Relaxed surfaces of As2O3 (P21/c)

Miller indices refer to the conventional cell with roughly a = 4.5 Å, b = 12.8 Å, c = 6.7 Å, beta = 127.7°. A slab's termination, or an adsorbate's site, needn't be the most stable one. Unless it was free, the lattice is the bulk crystal's, which may come from another functional.

A (010) slab (8 As and 12 O atoms), relaxed in r2SCAN+rVV10:
20
Lattice="4.5252 0 0 0.4195 5.269 0 0 0 24.1817" pbc="T T F"
As 2.756 3.882 6.924
O 1.05 4.408 6.974
O 2.894 0.242 7.442
As 0.082 0.753 7.574
O 2.848 2.97 8.45
O 0.343 0.346 9.301
As 2.567 3.416 10.169
O 0.854 2.895 10.274
As 0.303 1.272 10.819
O 3.122 1.814 10.814
O 1.823 3.455 13.368
As 4.641 3.997 13.363
O 4.091 2.374 13.907
As 2.377 1.853 14.012
O 4.602 4.923 14.88
O 2.097 2.299 15.732
As 4.863 4.516 16.608
O 2.051 5.027 16.739
O 3.895 0.861 17.208
As 2.189 1.387 17.257
